Relaxed crystal structures

SF4 (P2/c), relaxed in r2SCAN+rVV10:
{"group": "P2/c", "cell": {"a": 4.74, "b": 4.708, "c": 7.238, "beta": 81.8}, "sites": [["S", "2e", 0, 0.1355, 0.25], ["F", "4g", 0.2395, 0.1572, 0.4012], ["F", "4g", 0.8112, 0.3483, 0.3767]]}

SiS2F12 (R-3), relaxed in r2SCAN+rVV10:
{"group": "R-3", "cell": {"a": 5.349, "c": 24.867}, "sites": [["Si", "3a", 0, 0, 0], ["F", "18f", -0.0271, 0.2446, 0.0392], ["S", "6c", 0, 0, 0.4124], ["F", "18f", 0.215, 0.2669, 0.4457]]}

(SF3)(BF4) (I222), relaxed in r2SCAN+rVV10:
{"group": "I222", "cell": {"a": 8.232, "b": 12.909, "c": 13.139}, "sites": [["B", "8k", 0.241, 0.1265, 0.3762], ["S", "8k", 0.205, 0.1294, 0.6272], ["F", "8k", 0.0867, 0.0917, 0.4098], ["F", "8k", 0.1229, 0.3395, 0.1575], ["F", "8k", 0.1387, 0.2397, 0.6139], ["F", "8k", 0.1404, 0.1124, 0.7355], ["F", "8k", 0.1732, 0.4611, 0.8406], ["F", "8k", 0.177, 0.3325, 0.9616], ["F", "8k", 0.2252, 0.1994, 0.3012]]}
